Relaxed point defects in ZrNi2Si2 (I4/mmm)

Each is one defect in a periodic cell, named by the atoms that it adds and removes. Nearby atoms may have rearranged, and its site needn't be the most stable one. Unless it was free, the lattice is the bulk crystal's, which may come from another functional.

One interstitial S atom (Ni26SSi26Zr13), relaxed in r2SCAN with the lattice free:
66
Lattice="0 0 9.5783 -9.564 -1.8928 -4.7892 1.9107 -9.453 4.7892" pbc="T T T"
Ni -7.629 -1.921 -2.367
Si -5.673 -1.944 -1.186
Zr -7.643 -7.579 -0.007
Zr -7.613 -3.788 -0.007
Zr -3.819 -3.799 -0.007
Si -5.751 -9.478 1.17
Si -5.714 -5.691 1.154
Si -1.966 -5.654 1.171
Si -5.673 -1.944 1.171
Si -1.925 -1.907 1.154
Ni -7.641 -5.616 2.288
Ni 0.002 -1.981 2.288
Ni -7.646 -9.472 2.45
Ni -3.833 -9.473 2.38
Ni -5.719 -7.575 2.419
Ni -1.895 -7.578 2.394
Ni -3.838 -5.672 2.386
Ni -0.009 -5.677 2.353
Ni -5.723 -3.807 2.407
Ni -1.915 -3.79 2.407
Ni -7.629 -1.921 2.353
Ni -3.801 -1.926 2.386
Si -7.644 -7.403 3.543
Si 0.005 -0.195 3.543
Si 0.023 -7.573 3.604
Si -3.764 -7.542 3.603
Si -7.626 -3.799 3.623
Si -3.819 -3.799 3.621
Si -0.013 -3.799 3.623
S -7.646 -9.472 4.782
Zr -5.299 -9.467 4.782
Zr -1.862 -9.457 4.782
Zr -5.7 -5.684 4.782
Zr -1.877 -5.676 4.782
Zr -5.762 -1.921 4.782
Zr -1.939 -1.913 4.782
Si -7.626 -3.799 5.941
Si -3.819 -3.799 5.943
Si -0.013 -3.799 5.941
Si 0.023 -7.573 5.959
Si -3.764 -7.542 5.961
Si -7.644 -7.403 6.021
Si 0.005 -0.195 6.021
Ni -7.646 -9.472 7.114
Ni -5.719 -7.575 7.144
Ni -3.833 -9.473 7.183
Ni -0.009 -9.476 7.208
Ni -1.895 -7.577 7.17
Ni -3.838 -5.672 7.178
Ni -0.009 -5.677 7.211
Ni -5.723 -3.807 7.157
Ni -1.915 -3.79 7.157
Ni -3.801 -1.926 7.178
Ni -7.641 -5.616 7.276
Ni 0.002 -1.981 7.276
Si -5.751 -9.478 8.394
Si -1.965 -9.508 8.392
Si -5.714 -5.691 8.41
Si -1.966 -5.654 8.392
Si -1.925 -1.906 8.41
Zr -3.866 -7.594 9.571
Zr -0.43 -7.584 9.571
Zr -0.026 -3.81 9.571
Zr 0.004 -0.019 9.571
Si -1.965 -9.508 10.75
Ni -0.009 -9.476 11.934
